Relaxed surfaces of Zr3B4Cd2 (P-3m1)

Miller indices refer to the conventional cell with roughly a = 3.2 Å, c = 14.4 Å. A slab's termination, or an adsorbate's site, needn't be the most stable one. Unless it was free, the lattice is the bulk crystal's, which may come from another functional.

A (0001) slab (4 B, 2 Cd and 3 Zr atoms), relaxed in r2SCAN+rVV10:
9
Lattice="3.1788 0 0 -1.5894 2.7529 0 0 0 27.0258" pbc="T T F"
Cd 1.589 0.918 7.48
Zr 0 0 10.036
B 1.589 0.918 11.739
B 0 1.835 11.731
Zr 0 0 13.513
B 1.589 0.918 15.295
B 0 1.835 15.287
Zr 0 0 16.99
Cd 0 1.835 19.546

A (11-23) slab (28 B, 14 Cd and 21 Zr atoms), relaxed in r2SCAN+rVV10 with the first 27 atoms held:
63
Lattice="5.5058 0 0 2.7529 15.2441 0 0 0 26.2332" pbc="T T F"
B 3.671 11.076 11.053
B 7.341 11.069 11.051
Zr 5.506 1.314 11.185
Cd 6.423 6.55 11.236
Zr 5.506 12.758 11.607
Cd 1.835 3.723 11.978
Zr 2.753 8.958 12.029
B 3.671 14.448 12.163
B 7.341 14.441 12.161
B 4.588 10.572 12.56
B 6.423 10.579 12.562
Zr 2.753 0.817 12.695
Cd 3.671 6.053 12.745
Zr 2.753 12.261 13.117
Cd 4.588 3.225 13.488
Zr 5.506 8.461 13.539
B 4.588 13.944 13.671
B 6.423 13.95 13.673
B 1.835 10.075 14.07
B 3.671 10.081 14.072
Zr 5.506 0.32 14.204
Cd 6.423 5.556 14.255
Zr 5.506 11.764 14.626
Cd 1.835 2.728 14.997
Zr 2.753 7.964 15.048
B 7.341 13.447 15.18
B 3.671 13.453 15.183
Zr 5.54 10.741 7.513
B 3.65 12.059 8.094
B 7.374 12.065 8.096
Cd 6.514 7.579 8.352
Zr 5.507 13.785 8.566
Zr 2.773 10.017 8.994
Cd 1.973 4.766 9.101
B 0.881 0.182 9.226
B 4.622 0.183 9.23
Zr 2.741 1.641 9.484
Cd 3.774 7.083 9.599
B 4.601 11.611 9.553
B 6.424 11.617 9.561
Zr 2.755 13.279 10.06
Cd 4.672 4.193 10.182
Zr 5.502 9.496 10.499
B 4.595 14.934 10.661
B 6.414 14.946 10.665
B 4.598 9.577 15.568
B 6.416 9.588 15.572
Zr 5.51 15.027 15.734
Cd 3.587 5.085 16.051
Zr 2.751 11.244 16.173
Cd 4.485 2.195 16.634
Zr 5.518 7.638 16.749
B 4.588 12.905 16.672
B 6.411 12.912 16.68
B 1.871 9.096 17.008
B 3.637 9.096 17.003
Cd 6.285 4.512 17.133
Zr 2.733 14.506 17.239
Zr 5.504 10.737 17.667
Cd 1.745 1.7 17.881
B 3.638 12.458 18.137
B 7.362 12.464 18.139
Zr 5.471 13.781 18.72

A (01-13) slab (20 B, 10 Cd and 15 Zr atoms), relaxed in r2SCAN+rVV10:
45
Lattice="3.1788 0 0 -1.5894 16.669 0 0 0 25.9913" pbc="T T F"
Zr 0 9.594 7.539
Cd 1.589 6.797 7.704
B 1.589 11.247 7.886
Cd 0 4.149 8.192
B 0 15.627 8.334
Zr 1.589 13.752 8.35
B 0 11.77 8.521
Zr 1.589 1.366 8.806
B 1.589 16.141 8.93
B 0 12.716 10.075
Cd 0 8.09 10.192
Zr 1.589 10.769 10.193
B 0 0.489 10.494
Cd 1.589 5.58 10.588
Zr 0 15.182 10.74
B 1.589 13.204 10.842
Zr 0 2.918 11.078
B 1.589 0.998 11.243
B 1.589 14.17 12.43
Zr 0 12.267 12.556
B 1.589 2.001 12.791
Zr 0 0 12.996
Cd 0 7.062 12.986
Cd 1.589 9.607 13.006
B 0 14.668 13.2
Zr 1.589 4.402 13.435
B 0 2.499 13.561
B 0 15.671 14.748
Zr 1.589 13.751 14.913
B 0 3.465 15.149
Zr 1.589 1.487 15.251
Cd 0 11.089 15.403
B 1.589 16.18 15.497
Zr 0 5.9 15.798
Cd 1.589 8.579 15.799
B 1.589 3.953 15.916
B 0 0.528 17.061
Zr 0 15.303 17.185
B 1.589 4.899 17.47
Zr 0 2.917 17.641
B 1.589 1.042 17.657
Cd 1.589 12.52 17.799
B 0 5.422 18.105
Cd 0 9.872 18.287
Zr 1.589 7.075 18.452

A (11-20) slab (28 B, 14 Cd and 21 Zr atoms), relaxed in r2SCAN+rVV10:
63
Lattice="5.5058 0 0 0 14.4792 0 0 0 24.5364" pbc="T T F"
Zr 0.02 3.212 7.373
Zr 5.486 11.268 7.373
Zr 0 0 7.463
B 1.867 1.751 7.564
B 3.645 1.761 7.554
B 1.861 12.718 7.554
B 3.639 12.729 7.564
Cd 1.829 6.028 7.674
Cd 3.676 8.451 7.674
Cd 4.66 5.926 8.936
Cd 0.846 8.553 8.936
Zr 2.753 0 9.048
Zr 2.748 3.444 9.015
Zr 2.758 11.035 9.015
B 4.598 1.746 9.084
B 0.909 1.751 9.087
B 0.908 12.734 9.084
B 4.596 12.728 9.087
Zr 0.01 3.446 10.648
Zr 5.496 11.033 10.648
Zr 0 0 10.684
B 1.838 1.781 10.676
B 3.671 1.792 10.675
Cd 1.842 6.032 10.736
Cd 3.664 8.448 10.736
B 1.835 12.688 10.675
B 3.668 12.699 10.676
Zr 2.753 0 12.268
B 0.922 1.789 12.268
B 4.587 1.785 12.268
Zr 2.756 3.47 12.268
Cd 4.638 5.968 12.268
Cd 0.868 8.511 12.268
Zr 2.749 11.009 12.268
B 0.919 12.694 12.268
B 4.584 12.69 12.268
Cd 1.842 6.032 13.8
Cd 3.664 8.448 13.8
Zr 0 0 13.853
B 1.838 1.781 13.86
B 3.671 1.792 13.862
Zr 0.01 3.446 13.888
Zr 5.496 11.033 13.888
B 1.835 12.688 13.862
B 3.668 12.699 13.86
B 0.909 1.751 15.45
B 4.596 12.728 15.45
Zr 2.753 0 15.489
B 4.598 1.746 15.453
Zr 2.748 3.444 15.522
Zr 2.758 11.035 15.522
B 0.908 12.734 15.453
Cd 4.66 5.926 15.601
Cd 0.846 8.553 15.601
Cd 1.829 6.028 16.862
Cd 3.676 8.451 16.862
B 1.867 1.751 16.973
B 3.645 1.761 16.982
B 1.861 12.718 16.982
B 3.639 12.729 16.973
Zr 0 0 17.074
Zr 0.02 3.212 17.163
Zr 5.486 11.268 17.163

A (11-22) slab (28 B, 14 Cd and 21 Zr atoms), relaxed in r2SCAN+rVV10 with the first 25 atoms held:
63
Lattice="5.5058 0 0 0 14.8241 0 0 0 26.3496" pbc="T T F"
Zr 0 2.033 11.087
Zr 2.753 9.724 11.149
B 0.918 11.39 11.514
B 4.588 11.383 11.513
Cd 1.835 4.51 11.631
Zr 2.753 13.12 11.894
Cd 3.671 6.906 12.157
B 0.918 0.033 12.276
B 4.588 0.026 12.274
Zr 2.753 1.692 12.64
Zr 0 9.383 12.701
B 1.835 11.042 13.065
B 3.671 11.049 13.067
Cd 4.588 4.169 13.184
Zr 0 12.779 13.447
Cd 0.918 6.565 13.71
B 1.835 14.509 13.827
B 3.671 14.516 13.828
Zr 0 1.352 14.192
Zr 2.753 9.042 14.253
B 0.918 10.708 14.619
B 4.588 10.701 14.618
Cd 1.835 3.828 14.736
Zr 2.753 12.438 14.999
Cd 3.671 6.224 15.262
Cd 1.136 7.916 7.818
Zr 2.742 10.707 7.989
B 0.889 12.094 8.484
B 4.619 12.085 8.478
Cd 2.106 5.286 8.761
Zr 2.751 13.837 8.764
Cd 3.832 7.677 8.909
B 0.883 0.712 9.254
B 4.625 0.713 9.26
Zr 2.748 2.186 9.372
Zr 0.017 10.133 9.551
Cd 4.77 4.797 9.754
B 1.85 11.758 9.974
B 3.663 11.763 9.971
Zr 5.504 13.484 10.312
B 1.842 0.362 10.73
B 3.661 0.374 10.733
Cd 0.882 7.243 10.747
B 0.913 14.178 15.379
B 4.585 14.174 15.378
Zr 2.758 0.983 15.76
Zr 0.008 8.715 15.884
B 1.846 10.38 16.169
B 3.662 10.384 16.174
Cd 4.523 3.519 16.405
Zr 5.5 12.092 16.595
Cd 0.95 5.905 16.809
B 1.832 13.798 16.915
B 3.656 13.805 16.923
Zr 5.485 0.636 17.31
Zr 2.737 8.585 17.525
Cd 1.788 3.106 17.724
B 4.614 10.046 17.667
B 0.891 10.061 17.661
Zr 2.747 11.751 18.133
B 0.88 13.513 18.421
B 4.609 13.519 18.42
Zr 2.713 0.063 18.86

A (11-22) slab (28 B, 14 Cd and 21 Zr atoms), relaxed in r2SCAN+rVV10:
63
Lattice="5.5058 0 0 0 14.8241 0 0 0 25.8059" pbc="T T F"
Zr 0.002 10.74 7.582
B 1.849 12.107 7.982
B 3.621 12.096 7.981
Zr 5.501 13.866 8.165
Cd 4.231 5.137 8.396
B 1.874 0.757 8.518
B 3.648 0.751 8.517
Zr 0.002 2.221 8.516
Cd 0.553 7.773 8.694
Zr 2.726 10.209 9.176
Cd 1.483 4.975 9.352
B 0.896 11.893 9.499
B 4.577 11.885 9.493
Zr 2.75 13.619 9.723
B 0.921 0.538 10.028
B 4.606 0.534 10.031
Zr 2.77 2.233 10.19
Cd 3.429 7.424 10.229
Zr 5.461 9.959 10.754
B 1.819 11.591 11.055
B 3.649 11.598 11.057
Cd 4.464 4.729 11.235
Zr 5.504 13.371 11.341
B 1.852 0.318 11.601
B 3.683 0.327 11.602
Cd 0.791 7.2 11.713
Zr 0.033 1.969 11.839
Cd 1.815 4.475 12.447
Zr 2.716 9.669 12.375
B 0.902 11.342 12.626
B 4.567 11.337 12.628
Zr 2.753 13.12 12.903
B 0.939 0.079 13.178
B 4.604 0.074 13.18
Zr 2.79 1.747 13.431
Cd 3.69 6.941 13.359
Zr 5.473 9.447 13.966
Cd 4.715 4.216 14.093
B 1.823 11.089 14.204
B 3.653 11.098 14.205
Zr 0.002 12.869 14.465
Cd 1.041 6.687 14.571
B 1.857 14.642 14.749
B 3.687 14.649 14.751
Zr 0.045 1.457 15.052
Cd 2.076 3.992 15.577
Zr 2.736 9.183 15.616
B 0.9 10.882 15.775
B 4.585 10.878 15.778
Zr 2.756 12.621 16.083
B 4.61 14.347 16.307
B 0.929 14.355 16.313
Cd 4.023 6.441 16.454
Zr 2.78 1.207 16.63
Cd 4.953 3.643 17.112
Zr 5.503 9.195 17.29
B 1.858 10.665 17.289
B 3.632 10.659 17.288
Cd 1.274 6.279 17.41
Zr 0.005 12.374 17.64
B 1.885 14.144 17.824
B 3.657 14.133 17.824
Zr 5.504 0.676 18.224

A (11-21) slab (28 B, 14 Cd and 21 Zr atoms), relaxed in r2SCAN+rVV10 with the first 25 atoms held:
63
Lattice="5.5058 0 0 2.7529 14.5662 0 0 0 25.7916" pbc="T T F"
Zr 2.753 10.416 10.936
B 4.588 12.105 11.122
B 6.423 12.112 11.123
Zr 2.753 13.872 11.316
B 1.835 1.067 11.509
B 3.671 1.074 11.51
Zr 5.506 2.763 11.695
Cd 1.835 5.283 11.972
Cd 3.671 7.722 12.24
Zr 5.506 10.242 12.516
B 3.671 11.938 12.703
B 7.341 11.931 12.702
Zr 5.506 13.699 12.896
B 0.918 0.901 13.09
B 4.588 0.894 13.089
Zr 2.753 2.589 13.275
Cd 4.588 5.11 13.552
Cd 6.423 7.549 13.82
Zr 2.753 10.069 14.096
B 4.588 11.758 14.282
B 6.423 11.765 14.282
Zr 2.753 13.526 14.476
B 1.835 0.72 14.669
B 3.671 0.727 14.67
Zr 5.506 2.416 14.855
Zr 2.738 11.016 7.709
Cd 6.509 8.181 7.81
B 4.614 12.446 8.028
B 6.39 12.454 8.033
Zr 2.754 14.216 8.123
B 1.87 1.382 8.414
B 3.647 1.392 8.406
Zr 5.529 2.852 8.372
Cd 1.882 5.583 8.836
Cd 3.728 8.084 8.993
Zr 5.513 10.629 9.315
B 3.661 12.302 9.549
B 7.351 12.298 9.551
Zr 5.506 14.048 9.696
B 0.909 1.225 9.931
B 4.6 1.219 9.925
Zr 2.753 2.902 10.045
Cd 4.665 5.414 10.131
Cd 6.413 7.878 10.802
Cd 1.846 4.953 14.99
Cd 3.594 7.418 15.661
Zr 5.506 9.93 15.746
B 3.659 11.613 15.866
B 7.35 11.607 15.86
Zr 5.505 13.35 16.095
B 0.907 0.534 16.24
B 4.598 0.529 16.243
Zr 2.745 2.203 16.477
Cd 4.53 4.748 16.799
Cd 6.377 7.248 16.955
Zr 2.729 9.98 17.419
B 4.612 11.44 17.386
B 6.389 11.45 17.377
Zr 2.752 13.182 17.668
B 1.868 0.378 17.759
B 3.645 0.386 17.764
Cd 1.749 4.651 17.982
Zr 5.521 1.815 18.082

A (0 1 -1 12) slab (40 B, 20 Cd and 30 Zr atoms), relaxed in r2SCAN+rVV10 with the first 56 atoms held:
90
Lattice="3.1788 0 0 0 36.0688 0 0 0 30.8031" pbc="T T F"
B 0 2.395 11.747
Cd 1.589 13.34 11.92
B 1.589 31.153 12.426
B 0 4.073 12.49
Zr 1.589 27.109 12.508
Zr 0 0 12.639
Zr 1.589 8.96 12.769
B 0 31.996 12.788
B 1.589 4.916 12.852
Cd 0 15.861 13.026
Cd 1.589 22.729 13.357
B 0 33.674 13.531
B 1.589 6.594 13.595
Zr 0 29.63 13.613
Zr 1.589 2.521 13.744
Zr 0 11.481 13.874
B 1.589 34.517 13.893
B 0 7.438 13.957
Cd 1.589 18.382 14.131
Cd 0 25.25 14.462
B 1.589 0.127 14.636
B 0 9.116 14.7
Zr 1.589 32.152 14.719
Zr 0 5.043 14.849
B 0 0.97 14.998
Zr 1.589 14.003 14.979
B 1.589 9.959 15.062
Cd 0 20.904 15.236
Cd 1.589 27.772 15.567
B 0 2.648 15.741
B 1.589 11.637 15.805
Zr 0 34.673 15.824
Zr 1.589 7.564 15.954
B 1.589 3.491 16.103
Zr 0 16.524 16.085
B 0 12.48 16.167
Cd 1.589 23.425 16.341
Cd 0 30.293 16.672
B 1.589 5.169 16.846
Zr 1.589 1.125 16.929
B 0 14.158 16.91
Zr 0 10.085 17.059
B 0 6.012 17.208
Zr 1.589 19.045 17.19
B 1.589 15.002 17.272
Cd 0 25.947 17.446
Cd 1.589 32.815 17.778
Zr 0 3.647 18.034
B 0 7.691 17.951
B 1.589 16.68 18.015
Zr 1.589 12.607 18.164
B 1.589 8.534 18.313
Zr 0 21.567 18.295
B 0 17.523 18.377
Cd 0 35.336 18.883
B 1.589 10.212 19.056
Cd 1.589 3.34 7.644
Zr 1.589 34.836 8.45
Cd 0 5.873 8.615
Zr 0 1.317 9.442
B 1.589 32.558 9.357
B 0 33.317 9.569
Cd 1.589 8.3 9.69
B 0 35.06 10.314
Zr 0 30.999 10.457
Zr 1.589 3.915 10.562
B 1.589 35.91 10.648
Cd 0 10.815 10.805
B 1.589 1.55 11.376
B 0 28.586 11.524
Zr 1.589 33.549 11.587
Zr 0 6.447 11.67
B 1.589 29.397 11.669
Zr 1.589 6.16 19.133
B 0 19.279 19.134
Zr 0 15.127 19.216
B 1.589 20.09 19.279
B 0 11.057 19.427
Cd 1.589 1.792 19.998
Zr 0 8.691 20.241
B 0 12.766 20.155
Zr 1.589 17.677 20.346
B 1.589 13.615 20.489
Cd 0 4.307 21.113
B 1.589 15.358 21.234
Zr 1.589 11.289 21.361
B 0 16.117 21.446
Cd 1.589 6.734 22.188
Zr 0 13.84 22.353
Cd 0 9.266 23.159

A (10-14) slab (20 B, 10 Cd and 15 Zr atoms), relaxed in r2SCAN+rVV10:
45
Lattice="3.1788 0 0 0 18.1908 0 0 0 24.5417" pbc="T T F"
Zr 0 2.626 7.611
Cd 0 5.816 7.646
B 0 14.736 7.745
B 1.589 0.932 7.766
Cd 0 8.927 7.93
Zr 0 12.281 8.005
Zr 1.589 16.613 8
B 1.589 14.154 8.262
B 0 0.381 8.364
B 1.589 12.98 9.747
B 0 17.453 9.804
Cd 1.589 4.202 9.858
Cd 1.589 7.275 9.958
Zr 1.589 1.189 10.145
Zr 1.589 10.5 10.051
Zr 0 14.926 10.191
B 0 12.396 10.436
B 1.589 16.891 10.52
B 0 11.217 11.853
B 1.589 15.746 11.984
Cd 0 5.58 12.107
Zr 0 8.75 12.203
Zr 1.589 13.191 12.271
Zr 0 17.633 12.339
Cd 0 2.612 12.435
B 1.589 10.636 12.557
B 0 15.166 12.688
B 1.589 9.492 14.022
B 0 13.987 14.106
Zr 1.589 7.003 14.397
Zr 0 11.457 14.351
Zr 1.589 15.883 14.491
Cd 1.589 0.917 14.584
Cd 1.589 3.99 14.683
B 0 8.93 14.738
B 1.589 13.403 14.795
B 0 7.811 16.178
B 1.589 12.229 16.279
Zr 1.589 9.77 16.542
Zr 0 14.102 16.537
Cd 0 17.455 16.612
B 1.589 7.26 16.776
B 0 11.647 16.797
Cd 0 2.376 16.896
Zr 0 5.566 16.931

A (10-15) slab (24 B, 12 Cd and 18 Zr atoms), relaxed in r2SCAN+rVV10 with the first 20 atoms held:
54
Lattice="3.1788 0 0 1.5894 19.9778 0 0 0 26.6111" pbc="T T F"
Cd 1.589 18.013 11.13
Cd 3.179 1.078 11.49
B 3.179 6.676 11.748
Zr 3.179 4.18 11.907
B 1.589 11.146 12.198
Zr 1.589 8.597 12.308
B 1.589 6.049 12.417
Zr 3.179 13.014 12.709
B 3.179 10.518 12.868
Cd 3.179 16.117 13.125
Cd 3.179 19.159 13.486
B 1.589 4.779 13.743
Zr 1.589 2.284 13.903
B 3.179 9.249 14.194
Zr 3.179 6.701 14.303
B 3.179 4.152 14.413
Zr 1.589 11.118 14.704
B 1.589 8.622 14.863
Cd 1.589 14.22 15.121
Cd 1.589 17.262 15.481
Cd 3.179 4.771 7.715
B 3.179 10.542 7.917
Zr 3.179 8.064 7.981
Zr 1.59 12.404 8.329
B 1.59 9.915 8.383
B 1.59 14.985 8.354
Zr 3.179 16.704 8.549
B 3.179 14.341 8.858
Cd 3.178 19.851 9.013
Cd 1.589 2.854 9.471
B 1.589 8.608 9.774
Zr 1.589 6.117 9.884
B 3.179 13.063 10.189
B 3.179 7.971 10.422
Zr 3.179 10.512 10.361
Zr 1.59 14.942 10.738
B 1.59 12.431 10.85
B 3.179 2.867 15.762
Zr 3.179 0.356 15.873
B 1.589 7.326 16.189
Zr 1.589 4.786 16.25
B 1.589 2.235 16.423
Zr 3.179 9.18 16.727
B 3.179 6.69 16.837
Cd 3.179 12.443 17.14
Cd 3.179 15.424 17.598
B 1.589 0.957 17.753
Zr 3.178 18.572 18.062
B 3.179 5.383 18.228
B 3.179 0.313 18.257
Zr 3.178 2.894 18.282
Zr 1.589 7.234 18.63
B 1.589 4.756 18.694
Cd 1.59 10.527 18.896

A (21-32) slab (40 B, 20 Cd and 30 Zr atoms), relaxed in r2SCAN+rVV10:
90
Lattice="8.4103 0 0 -2.4029 14.628 0 0 0 25.3398" pbc="T T F"
Zr 0.069 3.082 7.408
B 1.913 1.832 7.809
B 3.593 1.688 8.053
Zr 3.016 14.598 8.096
Cd 6.63 8.387 8.163
Cd 1.829 5.87 8.343
B 4.895 12.825 8.363
Zr 5.445 3.183 8.472
Zr -0.047 11.18 8.476
B -1.865 12.705 8.528
B 7.227 1.623 8.749
Cd 7.372 5.653 8.89
Cd 3.686 8.237 9.034
B 0.618 1.571 9.064
Zr -0.006 14.391 9.053
B 1.798 12.654 9.156
B 3.577 12.532 9.394
Zr 5.406 10.823 9.501
Zr 2.441 3.201 9.603
B 4.222 1.428 9.711
Cd 0.686 8.21 9.748
B 6.015 1.402 10.038
Cd 4.476 5.577 10.131
Zr 5.421 14.272 10.132
B -1.2 12.428 10.177
Zr 2.384 10.674 10.516
B 0.6 12.403 10.492
Zr 7.812 3.046 10.633
B 1.217 1.313 10.736
Cd 6.07 7.929 11.04
B 3.013 1.252 11.071
Zr 2.414 14.069 11.141
B 4.206 12.241 11.187
Cd 1.209 5.491 11.368
B 6.001 12.181 11.526
Zr -0.586 10.473 11.556
Zr 4.819 2.853 11.668
B 6.616 1.153 11.777
Cd 2.98 7.828 11.98
B 0.006 1.101 12.105
B 1.199 12.073 12.205
Zr -0.6 13.898 12.155
Cd 6.609 5.272 12.411
B 3 12.023 12.538
Zr 4.785 10.298 12.603
Zr 1.824 2.702 12.737
B 3.608 0.977 12.802
Cd -0.001 7.728 12.929
B 5.409 0.927 13.135
B -1.808 11.898 13.235
Zr 4.805 13.729 13.184
Cd 3.629 5.172 13.36
B -0.007 11.847 13.563
Zr 1.789 10.147 13.672
B 0.607 0.819 13.814
Zr 7.194 2.526 13.783
Cd 5.399 7.509 13.972
B 2.402 0.758 14.153
Zr 1.791 13.559 14.199
Cd 0.538 5.07 14.3
B 3.595 11.748 14.269
B 5.391 11.687 14.604
Zr -1.204 9.953 14.706
B 6.008 0.597 14.848
Zr 4.224 2.326 14.824
B 7.808 0.572 15.163
Cd 2.132 7.423 15.209
Zr -1.216 13.355 15.208
B 0.593 11.598 15.301
Cd 5.922 4.79 15.592
B 2.386 11.572 15.629
Zr 4.167 9.799 15.737
Zr 1.202 2.176 15.839
B 3.032 0.468 15.946
B 4.81 0.346 16.183
Cd 2.923 4.763 16.306
B 5.99 11.429 16.276
Zr 4.211 13.237 16.286
Cd -0.764 7.347 16.45
B -0.619 11.376 16.591
B 0.063 0.295 16.812
Zr 6.655 1.82 16.864
Zr 1.163 9.816 16.867
B 1.713 0.175 16.976
Cd 4.779 7.13 16.996
Cd -0.022 4.613 17.177
Zr 1.19 13.03 17.244
B 3.015 11.312 17.287
B 4.695 11.167 17.53
Zr 6.539 9.917 17.932

A (12-33) slab (44 B, 22 Cd and 33 Zr atoms), relaxed in r2SCAN+rVV10:
99
Lattice="8.4103 0 0 -0.6007 14.8119 0 0 0 25.778" pbc="T T F"
Zr -0.015 11.106 7.399
B 1.892 12.376 7.695
Cd 6.565 8.334 7.786
B 3.575 12.56 7.948
Zr 5.409 14.271 7.877
B 7.905 1.265 8.016
Zr 3.02 2.9 8.037
Cd 4.722 5.722 8.036
B 1.147 1.402 8.166
Zr 5.412 11.057 8.442
B 7.207 12.648 8.636
Cd 1.81 5.861 8.72
Cd 3.603 8.399 8.714
B 4.806 1.45 8.818
Zr 2.393 14.53 8.809
B 0.606 12.737 8.927
B 6.587 1.594 9.045
Zr 0.006 3.306 9.052
Cd 0.634 8.606 9.369
Zr 2.422 11.15 9.581
B 4.215 12.907 9.588
B 1.807 1.758 9.803
Cd 7.241 6.145 9.768
B 6.006 12.966 9.906
Zr -0.591 14.735 9.879
Zr 5.375 3.534 10.034
B 3.605 1.807 10.129
Zr 7.814 11.353 10.594
B 1.21 13.102 10.587
B 7.211 2.004 10.798
Cd 5.963 8.843 10.809
Zr 5.416 0.181 10.881
B 3.008 13.196 10.922
Cd 4.194 6.387 11.004
B 0.595 2.097 11.131
Zr 2.42 3.811 11.057
Zr 4.799 11.603 11.646
B 6.612 13.318 11.622
B 4.2 2.236 11.809
Cd 1.17 6.603 11.836
Cd 2.925 9.06 11.795
Zr 2.403 0.42 11.891
B 0.002 13.409 11.94
B 6.005 2.323 12.135
Zr 7.799 4.057 12.102
B 3.605 13.57 12.625
Zr 1.801 11.852 12.668
B 1.197 2.485 12.815
Cd 0.001 9.277 12.777
Zr 7.81 0.658 12.889
Cd 6.607 6.851 13.001
B 5.411 13.642 12.963
Zr 4.807 4.276 13.11
B 3.003 2.557 13.153
B 0.603 13.805 13.643
Zr 7.22 12.071 13.676
B 6.607 2.719 13.837
Zr 4.806 0.896 13.887
Cd 5.438 9.524 13.942
Cd 3.683 7.068 13.983
B 2.408 13.891 13.969
Zr 1.809 4.524 14.132
B -0.004 2.809 14.156
B 6.013 14.03 14.647
Zr 4.188 12.316 14.721
Cd 2.414 9.74 14.774
Zr 1.792 1.135 14.897
B 3.601 2.931 14.856
Cd 0.645 7.285 14.969
B 7.808 14.124 14.98
B 5.398 3.026 15.191
Zr 7.205 4.774 15.184
B 3.003 14.321 15.649
Zr 1.233 12.593 15.744
Zr 7.2 1.392 15.899
B 0.602 3.162 15.872
Cd 7.778 9.982 16.01
B 4.801 14.37 15.975
B 2.393 3.221 16.19
Zr 4.186 4.978 16.197
Cd 5.974 7.522 16.409
Zr 6.602 12.822 16.726
B 0.021 14.534 16.733
B 6.002 3.39 16.851
Zr 4.215 1.597 16.969
B 1.802 14.677 16.96
B 7.811 3.48 17.142
Cd 3.005 7.729 17.064
Cd 4.798 10.267 17.058
Zr 1.197 5.07 17.336
B 5.461 14.726 17.612
Cd 1.887 10.406 17.742
Zr 3.588 13.227 17.741
B 7.714 0.051 17.762
B 3.033 3.567 17.83
Zr 1.199 1.856 17.901
Cd 0.044 7.794 17.992
B 4.716 3.752 18.083
Zr 6.623 5.021 18.379
